Relaxed structures: R-3m Ba3V2O8(0001) on C2/c Ta2O5(100)

2 cells of Ba3V2O8(0001) on 2 of Ta2O5(100), with [1-210] along [001]; the film is strained by −2.9% and −4.2% in the plane and +2.9% along its normal. The learned potential PET-MAD placed the film on the substrate, for up to three pairs of terminations. DFT then relaxed up to 6 Å on each side of the interface, with the rest of the substrate held and the rest of the film rigid, and the same atoms of each slab alone.

The interface (18 Ba, 108 O, 24 Ta and 12 V atoms), relaxed in r2SCAN+rVV10:
162
Lattice="0 5.5109 0 -9.6756 0 0 0 0 53.76" pbc="T T F"
O -4.986 2.388 6.775
O -0.148 2.388 6.775
O -9.538 5.141 6.777
O -4.7 5.141 6.777
Ta -5.921 0.892 7.583
Ta -1.083 0.892 7.583
O -7.406 2.119 7.59
O -2.568 2.119 7.59
Ta -8.602 3.646 7.584
Ta -3.764 3.646 7.584
O -7.12 4.876 7.589
O -2.282 4.876 7.589
O -5.333 0.986 9.378
O -0.495 0.986 9.378
O -9.184 3.737 9.38
O -4.346 3.737 9.38
O -7.536 0.108 10.718
O -2.699 0.108 10.718
O -6.977 2.864 10.717
O -2.139 2.864 10.717
Ta -6.031 1.339 11.112
Ta -1.194 1.339 11.112
Ta -8.48 4.095 11.112
Ta -3.643 4.095 11.112
O -9.328 2.291 11.926
O -4.49 2.291 11.926
O -5.186 5.046 11.926
O -0.348 5.046 11.926
O -6.909 1.221 13.03
O -2.071 1.221 13.03
O -7.604 3.976 13.03
O -2.767 3.976 13.03
Ta -8.444 2.188 13.848
Ta -3.607 2.188 13.848
Ta -6.069 4.943 13.848
Ta -1.231 4.943 13.848
O -9.402 0.659 14.233
O -4.565 0.659 14.233
O -5.111 3.414 14.233
O -0.273 3.414 14.233
O -7.717 2.548 15.578
O -2.879 2.548 15.578
O -6.797 5.304 15.578
O -1.959 5.304 15.578
O -5.111 1.682 16.923
O -0.273 1.682 16.923
O -9.402 4.437 16.923
O -4.565 4.437 16.923
Ta -6.069 0.153 17.309
Ta -1.231 0.153 17.309
Ta -8.444 2.908 17.309
Ta -3.607 2.908 17.309
O -7.604 1.12 18.126
O -2.767 1.12 18.126
O -6.909 3.876 18.126
O -2.071 3.876 18.126
O -5.183 0.045 19.234
O -0.352 0.063 19.24
O -9.331 2.801 19.236
O -4.486 2.818 19.239
Ta -3.641 1.011 20.025
Ta -1.197 3.767 20.028
Ta -8.489 1.024 20.077
Ta -6.026 3.779 20.073
O -2.134 2.234 20.442
O -6.983 2.25 20.427
O -7.53 5.006 20.427
O -2.705 4.989 20.442
O -4.422 1.368 21.726
O -0.424 4.124 21.732
O -5.404 4.104 21.849
O -9.108 1.351 21.853
O -2.251 0.279 23.349
O -2.593 3.032 23.344
Ta -3.734 1.479 23.472
Ta -1.112 4.234 23.48
O -7.13 0.193 23.676
Ta -8.603 1.449 23.68
O -7.387 2.95 23.688
Ta -5.912 4.205 23.674
O -0.22 2.731 24.344
O -4.624 5.488 24.342
O -4.918 2.692 24.402
O -9.598 5.447 24.405
Ba -4.817 1.3 27.032
Ba -9.596 4.057 27.024
O -7.19 2.693 27.447
O -2.362 2.651 27.418
O -7.187 5.413 27.421
O -2.338 5.439 27.436
O -9.651 1.309 27.538
O -4.829 4.058 27.569
V -1.583 1.301 28.09
V -6.43 4.058 28.119
O -4.84 1.303 29.569
O -9.673 4.058 29.57
Ba -8.012 1.296 29.674
Ba -3.144 4.049 29.661
O -1.676 1.317 29.81
O -6.544 4.078 29.831
V -4.817 1.294 31.282
V -9.655 4.05 31.282
O -6.402 1.327 31.893
O -8.849 2.687 31.902
O -4.042 2.661 31.907
O -1.564 4.082 31.893
O -8.88 5.417 31.907
O -4.011 5.443 31.902
Ba -1.596 1.299 32.486
Ba -6.433 4.054 32.486
Ba -8.042 1.303 34.19
Ba -3.204 4.059 34.19
O -3.233 1.282 34.782
O -5.626 2.67 34.773
O -0.754 2.697 34.768
O -8.071 4.037 34.782
O -0.789 5.426 34.773
O -5.592 5.452 34.768
V -4.819 1.309 35.407
V -9.657 4.064 35.407
O -8.029 1.293 36.854
O -3.191 4.048 36.854
Ba -1.593 1.301 36.988
Ba -6.431 4.057 36.988
O -4.836 1.309 37.122
O -9.674 4.065 37.122
V -8.042 1.295 38.568
V -3.205 4.05 38.568
O -9.627 1.327 39.193
O -7.268 2.661 39.206
O -2.398 2.687 39.201
O -4.79 4.082 39.193
O -7.236 5.443 39.201
O -2.43 5.417 39.206
Ba -4.821 1.299 39.785
Ba -9.659 4.054 39.785
Ba -1.591 1.303 41.49
Ba -6.429 4.059 41.49
O -6.458 1.282 42.082
O -8.852 2.67 42.073
O -3.979 2.697 42.068
O -1.62 4.037 42.082
O -4.014 5.426 42.073
O -8.817 5.452 42.068
V -8.045 1.309 42.695
V -3.207 4.064 42.695
O -1.575 1.299 44.102
O -6.413 4.054 44.102
Ba -4.827 1.3 44.301
Ba -9.665 4.056 44.301
O -8.064 1.307 44.413
O -3.226 4.063 44.413
V -1.599 1.301 45.821
V -6.437 4.057 45.821
O -3.183 1.315 46.432
O -8.02 4.07 46.432
O -5.663 2.692 46.458
O -0.808 2.658 46.453
O -5.645 5.414 46.453
O -0.825 5.447 46.458
Ba -8.062 1.298 46.947
Ba -3.225 4.054 46.947

The strained slab of R-3m Ba3V2O8(0001) alone (18 Ba, 48 O and 12 V atoms), relaxed in r2SCAN+rVV10:
78
Lattice="0 5.5109 0 -9.6756 0 0 0 0 33.6" pbc="T T F"
Ba -4.796 1.305 6.849
Ba -9.635 4.061 6.85
O 0 1.307 7.346
O -7.205 2.696 7.314
O -2.371 2.664 7.302
O -4.838 4.062 7.344
O -7.209 5.419 7.302
O -2.367 5.453 7.315
V -1.588 1.307 7.953
V -6.426 4.062 7.952
O -4.812 1.305 9.373
O -9.649 4.06 9.373
Ba -8.024 1.3 9.492
Ba -3.188 4.056 9.492
O -1.631 1.32 9.669
O -6.466 4.075 9.668
V -4.818 1.298 11.092
V -9.656 4.054 11.093
O -6.404 1.331 11.707
O -8.85 2.691 11.716
O -4.044 2.665 11.72
O -1.566 4.086 11.707
O -8.882 5.42 11.72
O -4.012 5.447 11.716
Ba -1.597 1.302 12.3
Ba -6.435 4.058 12.3
Ba -8.043 1.307 14.004
Ba -3.205 4.062 14.004
O -3.234 1.286 14.596
O -5.628 2.674 14.587
O -0.756 2.701 14.582
O -8.072 4.041 14.596
O -0.79 5.429 14.587
O -5.593 5.456 14.582
V -4.82 1.313 15.22
V -9.658 4.068 15.22
O -8.03 1.297 16.667
O -3.192 4.052 16.667
Ba -1.594 1.305 16.801
Ba -6.432 4.061 16.801
O -4.837 1.313 16.935
O 0.001 4.068 16.935
V -8.044 1.298 18.382
V -3.206 4.054 18.382
O -9.629 1.331 19.006
O -7.269 2.665 19.02
O -2.4 2.691 19.015
O -4.791 4.086 19.006
O -7.237 5.447 19.015
O -2.431 5.42 19.02
Ba -4.822 1.302 19.599
Ba -9.66 4.058 19.599
Ba -1.593 1.307 21.303
Ba -6.43 4.062 21.303
O -6.46 1.286 21.896
O -8.853 2.674 21.886
O -3.981 2.701 21.881
O -1.622 4.041 21.896
O -4.015 5.429 21.886
O -8.819 5.456 21.881
V -8.046 1.312 22.509
V -3.208 4.068 22.509
O -1.576 1.302 23.916
O -6.414 4.058 23.916
Ba -4.828 1.304 24.115
Ba -9.666 4.059 24.115
O -8.065 1.311 24.227
O -3.228 4.066 24.227
V -1.6 1.305 25.635
V -6.438 4.061 25.635
O -3.184 1.318 26.245
O -8.022 4.074 26.245
O -5.665 2.696 26.272
O -0.809 2.662 26.267
O -5.647 5.418 26.267
O -0.827 5.451 26.272
Ba -8.064 1.302 26.761
Ba -3.226 4.058 26.761
